Relaxed structures from a DFT study of an O vacancy near the interface of SiO2 on the polar faces of GaN

They can include metastable forms and reference structures, such as a clean host or a free molecule. Learned potentials proposed many of the starting structures, and made any amorphous part.

A periodic cell (Ga158H12N150O145Si66), relaxed in HSE06:
531
Lattice="11.0371 11.4701 0 -11.9201 11.4701 0 0.483 -0.349 25.1699" pbc="T T T"
N -9.171 8.86 0.444
N 2.299 8.853 0.448
N -3.024 7.21 0.522
N -3.461 18.69 0.505
N -6.884 11.122 0.634
N 4.589 11.119 0.617
N -2.103 4.19 0.71
N 3.219 5.738 0.725
N 0.114 6.487 0.729
N -6.07 8.015 0.709
N 5.409 8.016 0.696
N -2.541 15.664 0.708
N -5.673 16.359 0.749
N 2.777 17.208 0.726
N -0.324 17.961 0.727
N -0.773 9.57 0.84
N 7.717 10.357 0.85
N -10.017 11.953 0.836
N 5.8 16.354 0.753
N -1.206 21.049 0.825
N -1.167 1.197 0.914
N 1.006 3.479 0.855
N -3.758 10.355 0.867
N 1.442 11.935 0.862
N -1.613 12.667 0.919
N -4.725 13.402 0.912
N 6.751 13.401 0.907
N 0.563 14.945 0.859
N -7.811 14.197 0.97
N 3.663 14.196 0.974
Ga -7.407 9.352 1.235
Ga 4.069 9.353 1.224
Ga -3.472 5.438 1.272
Ga 1.876 7.066 1.272
Ga -1.228 7.742 1.265
Ga -4.282 8.55 1.341
Ga 7.195 8.553 1.327
Ga -10.444 10.108 1.307
Ga 1.025 10.093 1.328
Ga -3.908 16.916 1.263
Ga 1.437 18.544 1.27
Ga -1.665 19.22 1.254
Ga -2.506 2.439 1.442
Ga 2.761 4 1.441
Ga -0.362 4.746 1.37
Ga 4.994 6.208 1.375
Ga -5.158 11.592 1.407
Ga 6.312 11.588 1.391
Ga -8.199 12.363 1.374
Ga 3.272 12.358 1.361
Ga -2.947 13.914 1.446
Ga 2.317 15.47 1.443
Ga -0.8 16.22 1.368
Ga 4.551 17.675 1.382
Ga 0.565 1.711 1.496
Ga -2.025 10.897 1.508
Ga 9.452 10.897 1.493
Ga 0.116 13.18 1.508
Ga -6.044 14.665 1.527
Ga 5.432 14.66 1.532
N -7.392 9.323 3.231
N 4.083 9.322 3.223
N -1.675 19.255 3.243
N -0.34 4.729 3.325
N -3.428 5.502 3.261
N 4.979 6.262 3.314
N 1.89 7.052 3.254
N -1.236 7.781 3.253
N -4.296 8.541 3.291
N 7.183 8.541 3.279
N -10.461 10.081 3.273
N 1.014 10.074 3.289
N 6.303 11.595 3.349
N -8.246 12.367 3.344
N 3.229 12.365 3.339
N -0.78 16.201 3.324
N -3.867 16.974 3.254
N 4.537 17.731 3.32
N 1.451 18.525 3.252
N 0.578 1.683 3.417
N 2.76 3.983 3.372
N -2.067 10.852 3.429
N 9.411 10.852 3.415
N -5.172 11.596 3.361
N 0.133 13.153 3.427
N -2.975 13.915 3.396
N 8.503 13.914 3.393
N -6.058 14.668 3.441
N 5.419 14.666 3.444
N 2.317 15.454 3.374
Ga 3.208 5.777 3.948
Ga 0.112 6.528 3.908
Ga -2.98 7.265 3.944
Ga -6.072 8.053 3.93
Ga 5.407 8.055 3.922
Ga -9.138 8.824 3.931
Ga 2.341 8.82 3.934
Ga -0.329 18.001 3.902
Ga -3.419 18.738 3.934
Ga -1.182 21.019 3.941
Ga -1.196 1.176 4.021
Ga 0.992 3.479 3.996
Ga -2.112 4.246 3.966
Ga -5.171 5.002 3.985
Ga -0.744 9.545 3.955
Ga -3.848 10.319 3.981
Ga 7.63 10.32 3.969
Ga -6.939 11.084 3.969
Ga 4.536 11.083 3.961
Ga -10.016 11.853 3.966
Ga 1.462 11.852 3.97
Ga -1.639 12.646 4.032
Ga -4.736 13.378 4.015
Ga 6.742 13.375 4.011
Ga -7.842 14.158 4.006
Ga 3.634 14.154 4.005
Ga 0.55 14.95 4
Ga -2.553 15.719 3.964
Ga -5.61 16.474 3.978
Ga 2.766 17.247 3.95
N 0.988 3.465 5.926
N -2.118 4.248 5.915
N 3.219 5.766 5.893
N 0.117 6.525 5.88
N -2.983 7.279 5.906
N -6.061 8.052 5.901
N 5.417 8.052 5.893
N -9.136 8.831 5.892
N 2.341 8.829 5.894
N -0.741 9.558 5.907
N -3.851 10.323 5.934
N 7.628 10.324 5.923
N -6.94 11.091 5.929
N 4.536 11.09 5.924
N -10.033 11.854 5.917
N 1.444 11.852 5.922
N -4.754 13.387 5.949
N 6.724 13.387 5.945
N 0.547 14.934 5.931
N -2.558 15.717 5.914
N -5.623 16.475 5.925
N 5.855 16.475 5.93
N 2.779 17.236 5.895
N -0.324 17.995 5.874
N -3.422 18.749 5.896
N -1.18 21.029 5.894
N -1.643 12.634 5.977
N 9.837 12.635 5.967
N -7.851 14.166 5.954
N 3.627 14.165 5.953
Ga -0.341 4.734 6.528
Ga 1.896 7.04 6.504
Ga -1.218 7.792 6.542
Ga 9.407 10.82 6.539
Ga -2.989 13.924 6.54
Ga 8.489 13.924 6.534
Ga -0.782 16.205 6.527
Ga 1.455 18.51 6.499
Ga -1.658 19.264 6.531
Ga 0.586 1.675 6.561
Ga 2.741 3.997 6.551
Ga -3.434 5.512 6.594
Ga 4.975 6.273 6.566
Ga -4.3 8.548 6.577
Ga 7.18 8.548 6.563
Ga -7.375 9.311 6.574
Ga 4.103 9.311 6.57
Ga 1.006 10.081 6.575
Ga -2.074 10.82 6.553
Ga -5.172 11.6 6.572
Ga 6.306 11.599 6.563
Ga -8.277 12.364 6.553
Ga 3.201 12.364 6.553
Ga 0.144 13.143 6.567
Ga -6.069 14.689 6.553
Ga 5.408 14.688 6.552
Ga 2.301 15.467 6.553
Ga -3.875 16.982 6.588
Ga 4.533 17.744 6.572
Ga 0.565 21.553 6.569
N 1.915 7.045 8.431
N 1.476 18.513 8.426
N 0.596 1.668 8.516
N 2.707 4.011 8.49
N -0.35 4.715 8.47
N 4.979 6.271 8.528
N -1.229 7.797 8.495
N -4.293 8.557 8.542
N 7.188 8.555 8.527
N -7.36 9.312 8.548
N 4.116 9.313 8.544
N -2.058 10.808 8.504
N 9.425 10.809 8.489
N -5.165 11.605 8.528
N 6.313 11.605 8.518
N -8.287 12.369 8.502
N 3.191 12.369 8.504
N 0.155 13.136 8.525
N -3.009 13.921 8.467
N 8.47 13.924 8.46
N -6.084 14.697 8.498
N 5.392 14.697 8.498
N 2.268 15.48 8.492
N -0.791 16.185 8.469
N 4.538 17.742 8.534
N -1.667 19.268 8.484
N 0.564 21.561 8.543
N -3.456 5.511 8.558
N 1.004 10.09 8.55
N -3.897 16.978 8.55
Ga 0.146 6.519 8.999
Ga -1.663 12.64 9.017
Ga 9.816 12.641 9.005
Ga -7.881 14.198 9.049
Ga -0.294 17.989 8.992
Ga -2.117 4.22 9.124
Ga 2.322 8.794 9.138
Ga -6.943 11.13 9.123
Ga 4.536 11.13 9.117
Ga -4.767 13.414 9.13
Ga 6.712 13.416 9.121
Ga 3.598 14.197 9.056
Ga -2.559 15.688 9.124
Ga 1.881 20.263 9.13
Ga 0.964 3.46 9.176
Ga 3.204 5.772 9.169
Ga -2.981 7.286 9.205
Ga -6.028 8.023 9.21
Ga 5.452 8.024 9.195
Ga -0.742 9.542 9.21
Ga -3.818 10.339 9.181
Ga 7.664 10.338 9.158
Ga -10.024 11.864 9.215
Ga 1.457 11.862 9.222
Ga 0.525 14.932 9.174
Ga -5.665 16.454 9.23
Ga 5.812 16.452 9.234
Ga 2.763 17.242 9.171
Ga -3.419 18.753 9.19
Ga -1.182 21.012 9.198
N 0.207 6.519 10.865
N -1.696 12.652 10.896
N 9.78 12.653 10.881
N -7.946 14.229 10.931
N 3.533 14.228 10.939
N -0.232 17.989 10.857
N -2.136 4.207 11.062
N 3.215 5.767 11.092
N 2.361 8.802 11.086
N -3.756 10.37 11.132
N 7.73 10.367 11.105
N -6.961 11.149 11.104
N 4.521 11.149 11.097
N -4.81 13.423 11.076
N 6.67 13.424 11.067
N -2.576 15.672 11.062
N 2.774 17.237 11.094
N 1.918 20.268 11.073
N 0.882 3.431 11.196
N -2.989 7.28 11.187
N -6.01 8.05 11.231
N 5.474 8.052 11.211
N -0.701 9.484 11.243
N 0.445 14.904 11.194
N -5.714 16.426 11.239
N 5.763 16.421 11.242
N -3.422 18.741 11.167
N -1.138 20.955 11.239
N -10.005 11.878 11.27
N 1.476 11.874 11.287
Ga -7.369 9.338 11.466
Ga 4.117 9.339 11.458
Ga -0.391 4.843 11.6
Ga 8.467 13.884 11.649
Ga -0.83 16.313 11.593
Ga 0.423 1.576 11.678
Ga -1.144 7.596 11.665
Ga -1.956 10.904 11.688
Ga 9.527 10.906 11.666
Ga -5.141 11.632 11.714
Ga 6.345 11.628 11.685
Ga -8.189 12.52 11.716
Ga 3.297 12.518 11.729
Ga -0.011 13.052 11.667
Ga -3.013 13.882 11.662
Ga -6.215 14.592 11.709
Ga 5.266 14.586 11.712
Ga -1.583 19.065 11.655
Ga 2.703 3.998 11.77
Ga -3.475 5.451 11.761
Ga 1.881 7 11.774
Ga 2.263 15.47 11.777
Ga -3.913 16.92 11.758
Ga 1.44 18.471 11.769
Ga 4.906 6.269 11.942
Ga -4.233 8.627 11.915
Ga 7.257 8.62 11.875
Ga 1.079 10.029 11.922
Ga 0.646 21.504 11.903
Ga 4.462 17.73 11.953
O -1.303 17.511 13.046
O -0.87 6.04 13.055
O -1.031 11.75 13.197
O 10.489 11.785 13.171
O 4.421 13.516 13.195
O -7.062 13.551 13.193
H 2.705 3.919 13.297
H 1.658 6.941 13.286
H 2.259 15.404 13.306
H 1.217 18.418 13.284
O 6.177 11.314 13.425
O -3.012 13.453 13.421
O 8.486 13.46 13.409
O -3.318 5.317 13.549
O -5.342 11.322 13.453
O -3.746 16.782 13.546
O -9.945 9.787 13.634
O -4.162 8.971 13.712
O 7.377 8.955 13.665
O 1.449 9.756 13.667
O 4.806 6.39 13.765
O 4.36 17.783 13.781
Si -1.902 5.587 14.24
Si 9.359 12.395 14.234
Si -2.328 17.05 14.233
Si -2.145 12.387 14.256
Si -4.487 10.389 14.439
Si 7.043 10.369 14.387
O 8.465 11.131 14.735
O -8.23 8.094 14.846
O -3.061 11.149 14.786
Si -6.987 13.935 14.791
Si 4.495 13.886 14.801
O 3.18 8.087 14.893
Si -9.081 9.468 14.938
O -5.87 15.126 14.867
O 5.616 15.074 14.877
O -1.383 4.259 14.972
Si 2.349 9.47 14.956
O 3.481 10.642 15.008
O -1.8 15.722 14.959
Si 3.929 6.671 15.09
O -8.003 10.675 15.088
Si 3.5 18.124 15.104
O 2.788 5.507 15.227
O -1.895 6.837 15.269
O -8.432 14.422 15.321
O 3.049 14.402 15.301
O 2.348 16.974 15.312
O -2.316 18.297 15.264
O -0.915 1.68 15.44
O -1.357 13.15 15.444
O 0.948 3.506 15.61
O 6.068 10.244 15.688
O -6.519 12.723 15.73
O 4.936 12.658 15.74
O 0.519 14.976 15.662
O -5.452 10.298 15.761
Si -0.61 3.202 15.91
Si 2.444 4.064 15.864
Si -1.045 14.671 15.92
Si 2.029 15.502 15.907
O -4.12 5.807 16.035
Si 4.703 11.069 15.985
O -4.554 17.288 16.032
Si -6.799 11.16 16.055
Si 6.33 15.75 16.166
Si -5.144 15.765 16.167
O 1.471 9.464 16.301
O 1.044 20.851 16.251
Si -2.99 6.926 16.443
Si -3.412 18.395 16.434
O -6.7 6.747 16.532
O 4.77 6.739 16.517
O -3.353 8.493 16.686
O 8.153 8.493 16.667
O -4.025 14.744 16.713
O 7.457 14.737 16.708
O -1.44 21.261 16.832
O -1.025 9.78 16.91
O -6.294 15.885 17.306
O 5.176 15.876 17.299
O 2.52 4.232 17.438
O -1.131 3.324 17.457
Si 0.458 9.473 17.532
Si -2.519 9.612 17.529
Si 9.005 9.615 17.484
O 4.241 10.772 17.504
O -1.578 14.805 17.461
O 2.17 15.568 17.491
Si 0.027 20.934 17.47
O -7.311 11.043 17.586
O -3.437 10.934 17.738
O 8.111 10.948 17.679
Si 5.275 5.912 17.842
Si 4.823 17.366 17.849
O -2.377 6.447 17.86
O -2.801 17.917 17.851
Si -2.657 3.176 18.043
Si -3.1 14.656 18.051
O 0.536 8.039 18.319
O 0.048 19.528 18.288
O -10.543 10.659 18.469
O 0.887 10.679 18.544
O -4.884 6.388 18.686
O 6.609 6.411 18.673
O -3.336 13.272 18.831
O 8.125 13.264 18.82
Si 2.795 4.784 18.905
O 4.074 5.787 18.908
Si 2.305 16.285 18.91
O 3.618 17.241 18.911
O -2.167 9.157 19.046
O 9.374 9.178 19.003
Si 4.444 11.245 19.036
Si -3.949 11.791 19.038
Si 7.572 11.759 18.992
O -3.111 4.336 19.089
Si -3.346 5.941 19.059
Si -7.128 11.487 19.146
O -3.554 15.822 19.093
Si -3.775 17.431 19.054
O 5.986 11.693 19.161
O -5.542 11.855 19.243
O 1.015 17.203 19.226
O 3.564 12.582 19.291
O 1.518 5.679 19.37
Si 1.012 7.201 19.637
Si 0.565 18.709 19.589
O 3.138 3.434 19.707
O 2.46 15.061 19.928
O 4.019 10.007 20.018
O -7.543 10.15 20.038
Si -10.696 11.228 19.981
Si 0.735 11.263 20.054
O -10.025 12.692 20.105
Si -8.514 13.347 20.094
O 1.201 12.802 20.25
O 1.875 19.462 20.167
O 2.272 7.996 20.257
Si 9.461 10.111 20.331
O 8.163 11.063 20.338
Si 2.675 13.511 20.278
Si -2.079 10.08 20.379
O -3.356 11.067 20.37
O 10.697 11.157 20.363
O -3.296 18.108 20.433
O -2.879 6.594 20.452
O -0.806 11.066 20.475
O -0.248 7.082 20.673
O -0.654 18.575 20.671
Si -8.644 9.331 20.921
Si 2.861 9.333 20.948
O -9.941 10.289 21.047
O 1.661 10.409 21.058
Si -1.714 7.335 21.301
Si -2.124 18.84 21.285
O -1.998 8.921 21.488
O -7.784 13.59 21.527
O -2.362 20.438 21.456
O 3.482 13.624 21.671
O -8.243 8.875 22.432
O -6.561 11.47 22.398
O 4.905 11.505 22.35
O 3.237 8.908 22.477
O -1.839 6.74 22.828
Si -7.039 12.939 22.787
Si 4.375 12.938 22.809
O -2.268 18.237 22.807
O -5.753 8.953 23.439
O 5.721 8.958 23.426
O 4.92 4.461 23.518
O 1.122 7.643 23.533
O 4.484 15.963 23.506
O 0.682 19.135 23.542
O -1.692 2.233 23.627
O -3.12 4.405 23.648
O -0.422 4.596 23.556
O 2.333 5.042 23.57
O -5.839 13.711 23.56
O -2.124 13.712 23.624
O 5.579 13.716 23.57
O -3.549 15.894 23.646
O -0.86 16.082 23.554
O 1.89 16.524 23.568
O 1.115 1.175 23.735
O -4.507 6.562 23.675
O 6.976 6.567 23.659
O 4.283 6.902 23.813
O -3.16 8.635 23.848
O 8.314 8.643 23.818
Si 2.29 8.694 23.793
Ga -5.863 10.686 23.835
Ga 5.599 10.698 23.792
O 9.905 10.654 23.842
O -4.123 11.221 23.843
O 7.341 11.224 23.825
O 0.678 12.649 23.752
O 3.831 18.388 23.828
Si 1.873 20.169 23.775
Ga 0.768 5.893 23.938
O -9.748 10.222 23.861
O 1.653 10.195 23.887
O -1.565 10.65 23.852
O -8.239 12.595 23.896
Ga 0.329 17.38 23.935
Si -3.391 18.528 23.932
Si -2.954 7.051 23.953
O 3.255 12.497 23.965
Ga -5.309 15.475 23.965
Ga 6.157 15.472 23.969
Ga -0.624 0.892 24.11
Si -1.689 3.769 24.056
Si 3.781 5.377 24.099
Si -5.742 7.554 24.112
Si 5.738 7.556 24.097
Ga -1.067 12.364 24.114
Si -2.122 15.248 24.054
Si 3.337 16.858 24.101
Si -9.581 11.776 24.244
Si -3.027 10.164 24.271
Si 8.441 10.169 24.253
Si 1.87 11.742 24.274
H 1.499 3.079 25.004
H -0.346 9.344 24.996
H 1.056 14.539 25.008
H -0.785 20.818 24.98
H -4.272 13.015 25.058
H 7.206 13.016 25.053
H -7.266 13.858 25.124
H 4.227 13.863 25.13
